Relaxed structures: I4/mmm Ba2ZnN2(110) on I-42d ZnSnP2(101)

2 cells of Ba2ZnN2(110) on 2 of ZnSnP2(101), with [1-10] along [010]; the film is strained by −2.3% and −4.0% in the plane and +2.1% along its normal. The learned potential PET-MAD placed the film on the substrate, for up to three pairs of terminations. DFT then relaxed up to 6 Å on each side of the interface, with the rest of the substrate held and the rest of the film rigid, and the same atoms of each slab alone.

The interface (32 Ba, 32 N, 40 P, 20 Sn and 36 Zn atoms), relaxed in r2SCAN+rVV10:
160
Lattice="5.6306 0 0 0 12.6116 0 0 0 60.48" pbc="T T F"
P 3.436 7.502 6.588
P 4.135 11.939 7.336
P 1.857 6.051 7.45
Zn 2.985 9.81 7.398
Zn 0.897 3.569 7.558
Sn 2.649 1.422 8.029
Sn 5.453 7.52 8.235
P 4.492 3.18 8.813
P 1.253 9.507 8.899
Sn 5.478 11.521 9.432
Sn 2.96 5.093 9.574
P 1.448 0.72 10.206
P 4.223 7.065 10.364
Zn 2.73 8.911 10.73
Zn 0.043 2.511 10.777
P 1.301 4.44 11.379
P 4.07 10.764 11.398
Zn 2.815 0.032 12.031
Zn 0 6.338 12.031
P 4.223 1.867 12.55
P 1.408 8.173 12.55
Sn 2.815 3.813 13.29
Sn 0 10.119 13.29
P 4.346 5.704 13.92
P 1.531 12.01 13.92
Sn 0 1.289 14.55
Sn 2.815 7.595 14.55
P 1.408 3.234 15.29
P 4.223 9.54 15.29
Zn 0 5.07 15.809
Zn 2.815 11.376 15.809
P 4.1 0.655 16.439
P 1.285 6.961 16.439
Zn 2.815 2.546 17.069
Zn 0 8.851 17.069
P 4.223 4.381 17.588
P 1.408 10.687 17.588
Sn 0 0.021 18.328
Sn 2.815 6.327 18.328
P 1.531 1.912 18.958
P 4.346 8.218 18.958
Sn 0 3.803 19.588
Sn 2.815 10.108 19.588
P 1.408 5.748 20.328
P 4.223 12.054 20.328
Zn 2.815 1.278 20.848
Zn 0 7.584 20.848
P 4.1 3.169 21.477
P 1.285 9.475 21.477
Zn 2.815 5.059 22.107
Zn 0 11.365 22.107
P 1.408 0.589 22.627
P 4.223 6.895 22.627
Sn 0 2.535 23.367
Sn 2.815 8.841 23.367
P 1.531 4.426 23.996
P 4.346 10.732 23.996
Sn 2.815 0.011 24.626
Sn 0 6.316 24.626
P 4.223 1.956 25.366
P 1.408 8.262 25.366
Zn 2.83 3.803 25.859
Zn 5.62 10.095 25.893
P 4.082 5.701 26.522
P 1.29 11.976 26.51
Zn 0.01 1.222 27.127
Zn 2.817 7.622 27.165
P 1.395 3.102 27.604
P 4.232 9.426 27.675
Sn 0.045 5.092 28.371
Sn 2.735 11.279 28.45
P 4.378 0.554 29.029
P 1.424 7.082 29.051
Sn 2.963 2.564 29.476
Sn 5.197 8.721 29.927
P 4.292 4.472 30.39
P 1.305 10.66 30.45
Zn 2.507 5.973 30.742
Zn 5.55 12.581 30.979
P 1.435 2.116 31.366
N 2.217 6.046 32.747
Ba 2.339 8.671 32.844
Zn 2.11 4.238 32.874
Ba 5.102 6.398 32.869
N 4.997 12.456 32.934
N 2.037 2.382 33.023
Ba 4.79 2.408 33.089
Zn 5.13 10.629 33.053
Ba 2.288 12.329 33.056
N 5.237 8.898 33.449
N 5.059 5.956 35.729
Zn 5.02 4.176 35.909
Ba 2.243 6.168 35.883
N 2.218 12.3 35.923
Ba 2.161 2.264 35.958
N 4.97 2.373 35.997
Ba 5.085 8.564 36.033
N 2.299 8.693 36.038
Zn 2.249 10.49 35.985
Ba 5.038 12.414 35.955
Ba 5.037 2.253 38.941
N 2.221 2.411 38.941
Zn 2.222 4.209 38.943
N 2.223 6.006 38.943
Ba 5.038 6.164 38.942
Ba 2.221 8.559 38.941
N 5.037 8.717 38.941
Zn 5.037 10.515 38.943
N 5.038 12.312 38.943
Ba 2.223 12.47 38.942
Ba 2.221 2.253 41.935
N 5.037 2.411 41.935
Zn 5.037 4.209 41.937
N 5.038 6.006 41.937
Ba 2.223 6.164 41.936
Ba 5.037 8.559 41.935
N 2.221 8.717 41.935
Zn 2.222 10.515 41.937
N 2.223 12.312 41.937
Ba 5.038 12.47 41.936
Ba 5.037 2.253 44.929
N 2.221 2.411 44.929
Zn 2.222 4.209 44.931
N 2.223 6.006 44.931
Ba 5.038 6.164 44.93
Ba 2.221 8.559 44.929
N 5.037 8.717 44.929
Zn 5.037 10.515 44.931
N 5.038 12.312 44.931
Ba 2.223 12.47 44.93
Ba 2.221 2.253 47.923
N 5.037 2.411 47.923
Zn 5.037 4.209 47.925
N 5.038 6.006 47.925
Ba 2.223 6.164 47.924
Ba 5.037 8.559 47.923
N 2.221 8.717 47.923
Zn 2.222 10.515 47.925
N 2.223 12.312 47.925
Ba 5.038 12.47 47.924
Ba 5.034 2.276 50.893
Ba 5.035 6.145 50.895
Ba 2.219 8.582 50.893
Ba 2.22 12.45 50.895
N 2.215 2.408 50.992
Zn 2.217 4.209 50.979
N 2.216 6.01 50.991
N 5.03 8.714 50.992
Zn 5.033 10.515 50.979
N 5.031 12.316 50.991
N 5.028 2.405 53.704
N 5.03 6.002 53.71
N 2.212 8.711 53.704
N 2.215 12.307 53.71
Zn 5.032 4.205 53.805
Zn 2.217 10.51 53.805
Ba 2.222 2.203 53.884
Ba 2.222 6.214 53.883
Ba 5.038 8.509 53.884
Ba 5.037 12.52 53.883

The strained slab of I4/mmm Ba2ZnN2(110) alone (32 Ba, 32 N and 16 Zn atoms), relaxed in r2SCAN+rVV10:
80
Lattice="5.6306 0 0 0 12.6116 0 0 0 34.56" pbc="T T F"
Ba 5.029 2.197 6.83
Ba 5.028 6.18 6.827
Ba 2.212 8.508 6.829
Ba 2.215 12.49 6.83
Zn 2.212 4.194 6.901
Zn 5.028 10.493 6.902
N 2.213 2.391 7.001
N 2.212 5.999 7.003
N 5.023 8.688 7.005
N 5.033 12.297 7
N 5.029 2.386 9.715
Zn 5.029 4.186 9.736
N 5.029 5.986 9.722
N 2.211 8.699 9.724
Zn 2.213 10.499 9.736
N 2.217 12.299 9.713
Ba 2.214 2.266 9.808
Ba 2.213 6.118 9.806
Ba 5.028 8.567 9.808
Ba 5.031 12.419 9.807
Ba 5.031 2.23 12.793
N 2.215 2.389 12.793
Zn 2.216 4.186 12.795
N 2.217 5.984 12.794
Ba 5.032 6.142 12.794
Ba 2.216 8.536 12.793
N 5.031 8.695 12.793
Zn 5.031 10.492 12.795
N 5.032 12.289 12.794
Ba 2.217 12.448 12.794
Ba 2.216 2.23 15.787
N 5.031 2.389 15.787
Zn 5.031 4.186 15.789
N 5.032 5.984 15.788
Ba 2.217 6.142 15.788
Ba 5.031 8.536 15.787
N 2.215 8.695 15.787
Zn 2.216 10.492 15.789
N 2.217 12.289 15.788
Ba 5.032 12.448 15.788
Ba 5.031 2.23 18.781
N 2.215 2.389 18.781
Zn 2.216 4.186 18.783
N 2.217 5.984 18.782
Ba 5.032 6.142 18.782
Ba 2.216 8.536 18.781
N 5.031 8.695 18.781
Zn 5.031 10.492 18.783
N 5.032 12.289 18.782
Ba 2.217 12.448 18.782
Ba 2.216 2.23 21.775
N 5.031 2.389 21.775
Zn 5.031 4.186 21.777
N 5.032 5.984 21.776
Ba 2.217 6.142 21.776
Ba 5.031 8.536 21.775
N 2.215 8.695 21.775
Zn 2.216 10.492 21.777
N 2.217 12.289 21.776
Ba 5.032 12.448 21.776
Ba 5.028 2.253 24.745
Ba 5.029 6.122 24.747
Ba 2.213 8.559 24.745
Ba 2.214 12.428 24.747
N 2.209 2.385 24.844
Zn 2.211 4.187 24.831
N 2.21 5.987 24.843
N 5.024 8.691 24.844
Zn 5.027 10.493 24.831
N 5.025 12.293 24.843
N 5.022 2.383 27.556
N 5.024 5.979 27.561
N 2.207 8.688 27.556
N 2.209 12.285 27.561
Ba 2.216 2.18 27.736
Zn 5.026 4.182 27.657
Ba 2.216 6.191 27.735
Ba 5.032 8.486 27.736
Zn 2.211 10.488 27.657
Ba 5.032 12.497 27.735

The interface (32 Ba, 32 N, 40 P, 20 Sn and 36 Zn atoms), relaxed in r2SCAN+rVV10:
160
Lattice="5.6306 0 0 0 12.6116 0 0 0 61.44" pbc="T T F"
P 1.626 2.097 6.582
Zn 0.043 0.63 7.06
Zn 0.43 3.7 7.788
P 1.545 5.768 7.837
P 4.13 11.84 7.889
Sn 2.813 1.265 8.632
Sn 0.311 7.521 9.064
P 1.612 9.582 9.1
P 4.363 3.159 9.303
Sn 2.852 5.058 9.893
Sn 5.618 11.353 9.89
P 1.412 0.689 10.661
P 4.161 7.052 10.702
Zn 2.757 8.938 11.132
Zn 0.03 2.533 11.187
P 1.298 4.45 11.799
P 4.097 10.756 11.81
Zn 2.815 0.032 12.435
Zn 0 6.338 12.435
P 4.223 1.867 12.954
P 1.408 8.173 12.954
Sn 2.815 3.813 13.694
Sn 0 10.119 13.694
P 4.346 5.704 14.324
P 1.531 12.01 14.324
Sn 0 1.289 14.954
Sn 2.815 7.595 14.954
P 1.408 3.234 15.694
P 4.223 9.54 15.694
Zn 0 5.07 16.213
Zn 2.815 11.376 16.213
P 4.1 0.655 16.843
P 1.285 6.961 16.843
Zn 2.815 2.546 17.473
Zn 0 8.851 17.473
P 4.223 4.381 17.993
P 1.408 10.687 17.993
Sn 0 0.021 18.733
Sn 2.815 6.327 18.733
P 1.531 1.912 19.362
P 4.346 8.218 19.362
Sn 0 3.803 19.992
Sn 2.815 10.108 19.992
P 1.408 5.748 20.732
P 4.223 12.054 20.732
Zn 2.815 1.278 21.252
Zn 0 7.584 21.252
P 4.1 3.169 21.882
P 1.285 9.475 21.882
Zn 2.815 5.059 22.511
Zn 0 11.365 22.511
P 1.408 0.589 23.031
P 4.223 6.895 23.031
Sn 0 2.535 23.771
Sn 2.815 8.841 23.771
P 1.531 4.426 24.401
P 4.346 10.732 24.401
Sn 2.815 0.011 25.03
Sn 0 6.316 25.03
P 4.223 1.956 25.77
P 1.408 8.262 25.77
Zn 2.808 3.777 26.302
Zn 0.035 10.135 26.262
P 4.105 5.659 26.913
P 1.28 12.025 26.92
Zn 2.86 7.568 27.505
Zn 5.61 1.303 27.605
P 4.196 9.468 27.962
P 1.446 3.077 28.132
Sn 5.618 4.989 28.822
Sn 2.892 11.479 28.798
P 1.517 6.932 29.344
P 4.426 0.668 29.586
Sn 0.095 8.947 29.863
Sn 2.736 2.425 30.254
P 1.335 10.967 30.722
Zn 3.17 6.378 30.844
P 4.318 4.368 30.889
P 4.368 8.137 31.741
Zn 2.697 9.664 32.032
Ba 2.584 12.503 33.608
Ba 5.526 5.995 33.754
Ba 2.709 3.754 33.878
N 2.587 9.88 34.034
Ba 5.468 10.081 34.003
Zn 5.441 1.758 34.132
Zn 2.683 8.02 34.096
N 5.296 12.588 34.201
N 2.642 6.224 34.258
N 5.594 3.517 34.373
N 5.451 9.936 36.935
Ba 2.638 10.095 36.888
Ba 5.434 12.52 36.942
N 2.593 0.013 36.999
Zn 2.646 1.802 36.969
N 2.702 3.588 37.033
Ba 5.496 3.794 37.001
Ba 2.666 6.161 36.965
Zn 5.465 8.142 36.985
N 5.479 6.362 37.099
N 5.463 0.017 39.976
Zn 5.464 1.814 39.977
N 5.465 3.612 39.977
Ba 2.649 3.77 39.977
Ba 5.463 6.164 39.976
N 2.648 6.323 39.976
Zn 2.648 8.12 39.977
N 2.65 9.917 39.977
Ba 5.465 10.076 39.977
Ba 2.648 12.47 39.976
N 2.648 0.017 42.97
Zn 2.648 1.814 42.971
N 2.65 3.612 42.971
Ba 5.465 3.77 42.971
Ba 2.648 6.164 42.97
N 5.463 6.323 42.97
Zn 5.464 8.12 42.971
N 5.465 9.917 42.971
Ba 2.649 10.076 42.971
Ba 5.463 12.47 42.97
N 5.463 0.017 45.964
Zn 5.464 1.814 45.965
N 5.465 3.612 45.965
Ba 2.649 3.77 45.965
Ba 5.463 6.164 45.964
N 2.648 6.323 45.964
Zn 2.648 8.12 45.965
N 2.65 9.917 45.965
Ba 5.465 10.076 45.965
Ba 2.648 12.47 45.964
N 2.648 0.017 48.958
Zn 2.648 1.814 48.959
N 2.65 3.612 48.959
Ba 5.465 3.77 48.959
Ba 2.648 6.164 48.958
N 5.463 6.323 48.958
Zn 5.464 8.12 48.959
N 5.465 9.917 48.959
Ba 2.649 10.076 48.959
Ba 5.463 12.47 48.958
Ba 2.647 3.75 51.93
Ba 5.461 6.187 51.927
Ba 5.462 10.056 51.93
Ba 2.645 12.493 51.927
N 5.457 0.013 52.026
Zn 5.459 1.815 52.014
N 5.457 3.615 52.025
N 2.642 6.319 52.026
Zn 2.644 8.121 52.014
N 2.642 9.921 52.025
N 2.639 0.011 54.739
N 2.641 3.607 54.744
N 5.454 6.316 54.739
N 5.457 9.913 54.744
Zn 2.643 1.81 54.84
Zn 5.458 8.116 54.84
Ba 5.464 3.82 54.918
Ba 2.649 6.114 54.919
Ba 2.649 10.125 54.918
Ba 5.464 12.42 54.919
